Relaxed structures: I4/mmm NbPd3(001) on Pnma CaZrO3(010)

2 cells of NbPd3(001) on 1 of CaZrO3(010), with [1-10] along [001]; the film is strained by +4.6% and +1.1% in the plane and −3.0% along its normal. The learned potential PET-MAD placed the film on the substrate, for up to three pairs of terminations. DFT then relaxed up to 6 Å on each side of the interface, with the rest of the substrate held and the rest of the film rigid, and the same atoms of each slab alone.

The interface (10 Ca, 6 Nb, 30 O, 18 Pd and 10 Zr atoms), relaxed in r2SCAN+rVV10:
74
Lattice="5.572 0 0 0 5.7655 0 0 0 43.2" pbc="T T F"
O 3.321 2.58 6.603
O 5.037 5.459 6.604
Ca 2.929 0.346 6.782
Ca 5.432 3.229 6.783
O 1.045 1.763 8.123
O 1.741 4.645 8.121
Zr 0.021 0.01 8.539
Zr 2.767 2.892 8.539
O 3.823 1.065 8.962
O 4.538 3.946 8.959
O 0.596 0.247 10.581
Ca 5.514 2.579 10.587
O 2.19 3.131 10.581
Ca 2.843 5.461 10.587
O 3.882 1.151 12.111
O 4.475 4.034 12.111
Zr 0 0 12.565
Zr 2.786 2.883 12.565
O 1.096 1.732 13.02
O 1.69 4.615 13.02
Ca 2.711 0.302 14.565
O 3.383 2.644 14.565
Ca 0.075 3.185 14.565
O 4.975 5.527 14.565
O 1.096 1.732 16.11
O 1.69 4.615 16.11
Zr 0 0 16.565
Zr 2.786 2.883 16.565
O 3.882 1.151 17.019
O 4.475 4.034 17.019
O 0.597 0.239 18.564
Ca 5.497 2.581 18.564
O 2.189 3.122 18.564
Ca 2.861 5.464 18.564
O 3.887 1.154 20.094
O 4.472 4.037 20.094
Zr 5.568 0.001 20.556
Zr 2.79 2.883 20.556
O 1.104 1.727 20.999
O 1.682 4.609 20.999
Ca 2.7 0.312 22.547
Ca 0.087 3.195 22.547
O 3.439 2.62 22.564
O 4.92 5.503 22.565
O 1.156 1.64 23.938
O 1.631 4.522 23.938
Zr 0.039 0.058 24.506
Zr 2.748 2.941 24.506
O 3.589 0.849 24.941
O 4.77 3.732 24.941
Nb 3.041 0.595 26.853
Nb 5.319 3.478 26.852
Pd 0.221 0.425 27.108
Pd 2.568 3.309 27.108
Pd 4.197 1.9 28.909
Pd 4.164 4.783 28.909
Pd 1.391 1.884 29.043
Pd 1.399 4.767 29.044
Pd 2.822 0.473 30.869
Nb 5.562 0.456 30.876
Nb 2.8 3.339 30.876
Pd 5.539 3.355 30.869
Pd 1.395 1.909 32.79
Pd 4.18 1.908 32.79
Pd 1.395 4.791 32.79
Pd 4.181 4.791 32.79
Pd 0 0.467 34.746
Pd 2.786 3.349 34.746
Nb 2.792 0.473 34.774
Nb 0.006 3.356 34.774
Pd 1.396 1.909 36.549
Pd 4.183 1.91 36.549
Pd 1.397 4.793 36.549
Pd 4.182 4.792 36.549

The strained slab of I4/mmm NbPd3(001) alone (6 Nb and 18 Pd atoms), relaxed in r2SCAN+rVV10:
24
Lattice="5.572 0 0 0 5.7655 0 0 0 23.04" pbc="T T F"
Pd 0.002 0.408 6.759
Nb 2.793 0.408 6.804
Nb 0.007 3.291 6.804
Pd 2.788 3.291 6.759
Pd 1.397 1.849 8.667
Pd 4.183 1.85 8.667
Pd 1.397 4.733 8.667
Pd 4.183 4.732 8.667
Nb 0.004 0.408 10.644
Pd 2.791 0.407 10.605
Pd 0.005 3.29 10.605
Nb 2.79 3.291 10.644
Pd 1.398 1.849 12.527
Pd 4.183 1.848 12.527
Pd 1.397 4.731 12.527
Pd 4.184 4.731 12.527
Pd 0.003 0.407 14.483
Nb 2.795 0.413 14.511
Nb 0.009 3.296 14.511
Pd 2.788 3.29 14.483
Pd 1.399 1.849 16.286
Pd 4.186 1.85 16.286
Pd 1.4 4.733 16.286
Pd 4.185 4.732 16.286

The interface (10 Ca, 6 Nb, 30 O, 18 Pd and 10 Zr atoms), relaxed in r2SCAN+rVV10:
74
Lattice="5.572 0 0 0 5.7655 0 0 0 43.2" pbc="T T F"
O 3.847 1.101 6.535
O 4.512 3.982 6.533
Zr 5.446 0.007 6.959
Zr 2.91 2.891 6.958
O 1.19 1.575 7.314
O 1.596 4.459 7.314
Ca 2.647 0.253 8.754
Ca 0.138 3.135 8.755
O 3.409 2.646 8.87
O 4.949 5.529 8.87
O 1.104 1.714 10.394
O 1.682 4.597 10.394
Zr 2.782 2.864 10.878
Zr 0.004 5.747 10.879
O 3.882 1.151 11.322
O 4.475 4.034 11.322
O 0.597 0.239 12.868
Ca 5.497 2.581 12.868
O 2.189 3.122 12.868
Ca 2.861 5.464 12.868
O 3.882 1.151 14.413
O 4.475 4.034 14.413
Zr 0 0 14.867
Zr 2.786 2.883 14.867
O 1.096 1.732 15.321
O 1.69 4.615 15.321
Ca 2.711 0.302 16.867
O 3.383 2.644 16.867
Ca 0.075 3.185 16.867
O 4.975 5.527 16.867
O 1.096 1.732 18.412
O 1.69 4.615 18.412
Zr 0 0 18.866
Zr 2.786 2.883 18.866
O 3.882 1.151 19.321
O 4.475 4.034 19.321
O 0.584 0.237 20.857
Ca 5.512 2.586 20.867
O 2.2 3.121 20.856
Ca 2.845 5.468 20.866
O 3.856 1.122 22.487
O 4.498 4.005 22.487
Zr 0.029 0.013 22.871
Zr 2.755 2.895 22.871
O 1.049 1.773 23.199
O 1.733 4.654 23.2
Ca 2.855 0.288 24.646
Ca 5.501 3.172 24.646
O 3.166 2.674 24.918
O 5.188 5.557 24.918
Nb 2.897 2.784 26.999
Nb 5.456 5.669 26.999
Pd 0.086 2.674 27.253
Pd 2.692 5.558 27.253
Pd 1.398 1.266 29.109
Pd 4.165 1.272 29.051
Pd 1.381 4.149 29.108
Pd 4.186 4.155 29.05
Pd 2.798 2.727 30.987
Nb 5.561 2.706 30.993
Nb 2.789 5.588 30.993
Pd 5.552 5.609 30.987
Pd 1.389 1.276 32.901
Pd 4.175 1.276 32.901
Pd 1.389 4.159 32.901
Pd 4.175 4.158 32.901
Nb 2.787 2.724 34.885
Pd 5.566 2.717 34.857
Nb 0.001 5.607 34.885
Pd 2.78 5.6 34.857
Pd 1.391 1.278 36.66
Pd 4.176 1.277 36.66
Pd 1.391 4.159 36.66
Pd 4.178 4.161 36.66

The interface (10 Ca, 6 Nb, 30 O, 18 Pd and 10 Zr atoms), relaxed in r2SCAN+rVV10:
74
Lattice="5.572 0 0 0 5.7655 0 0 0 43.2" pbc="T T F"
O 3.321 2.58 6.641
O 5.037 5.459 6.641
Ca 2.929 0.346 6.819
Ca 5.432 3.229 6.82
O 1.045 1.763 8.161
O 1.741 4.645 8.158
Zr 0.021 0.01 8.576
Zr 2.767 2.892 8.576
O 3.823 1.065 8.999
O 4.538 3.946 8.996
O 0.596 0.247 10.618
Ca 5.514 2.579 10.624
O 2.19 3.131 10.618
Ca 2.843 5.461 10.624
O 3.882 1.151 12.148
O 4.475 4.034 12.148
Zr 0 0 12.602
Zr 2.786 2.883 12.602
O 1.096 1.732 13.057
O 1.69 4.615 13.057
Ca 2.711 0.302 14.602
O 3.383 2.644 14.602
Ca 0.075 3.185 14.602
O 4.975 5.527 14.602
O 1.096 1.732 16.148
O 1.69 4.615 16.148
Zr 0 0 16.602
Zr 2.786 2.883 16.602
O 3.882 1.151 17.056
O 4.475 4.034 17.056
O 0.597 0.239 18.601
Ca 5.497 2.581 18.601
O 2.189 3.122 18.601
Ca 2.861 5.464 18.601
O 3.892 1.156 20.136
O 4.466 4.039 20.136
Zr 2.777 2.87 20.59
Zr 0.009 5.753 20.59
O 1.089 1.734 21.055
O 1.697 4.616 21.054
O 3.365 2.648 22.597
O 4.993 5.531 22.597
Ca 2.708 0.263 22.659
Ca 0.078 3.145 22.66
O 1.177 1.597 24.119
O 1.61 4.48 24.119
Zr 2.817 2.877 24.554
Zr 5.541 5.76 24.554
O 3.826 1.055 24.81
O 4.533 3.938 24.81
Pd 4.14 1.313 26.955
Pd 1.374 1.379 26.952
Pd 4.22 4.196 26.955
Pd 1.414 4.262 26.952
Pd 2.793 2.801 28.804
Nb 5.565 2.785 28.766
Nb 2.797 5.668 28.766
Pd 5.566 5.684 28.804
Pd 1.394 1.357 30.748
Pd 1.395 4.241 30.748
Pd 4.179 1.357 30.753
Pd 4.182 4.238 30.753
Nb 2.785 2.797 32.629
Nb 5.571 5.68 32.629
Pd 0.004 2.796 32.674
Pd 2.79 5.679 32.674
Pd 1.398 1.355 34.623
Pd 4.184 1.355 34.623
Pd 1.398 4.238 34.623
Pd 4.184 4.238 34.623
Nb 0.009 2.801 36.452
Pd 2.789 2.798 36.511
Pd 0.003 5.681 36.511
Nb 2.795 5.684 36.452

The strained slab of I4/mmm NbPd3(001) alone (6 Nb and 18 Pd atoms), relaxed in r2SCAN+rVV10:
24
Lattice="5.572 0 0 0 5.7655 0 0 0 23.04" pbc="T T F"
Pd 1.395 1.344 6.766
Pd 4.181 1.344 6.767
Pd 1.396 4.227 6.765
Pd 4.181 4.226 6.765
Nb 0.002 2.787 8.557
Pd 2.788 2.786 8.555
Pd 0.002 5.667 8.555
Nb 2.788 5.668 8.557
Pd 1.395 1.343 10.523
Pd 4.181 1.345 10.523
Pd 1.395 4.227 10.524
Pd 4.181 4.226 10.524
Pd 0.004 2.784 12.448
Nb 2.785 2.785 12.403
Pd 2.79 5.667 12.448
Nb 5.571 5.668 12.403
Pd 1.398 1.344 14.397
Pd 4.184 1.344 14.397
Pd 1.398 4.226 14.397
Pd 4.184 4.227 14.397
Nb 0.009 2.789 16.226
Nb 2.795 5.672 16.226
Pd 2.789 2.787 16.285
Pd 0.003 5.669 16.285
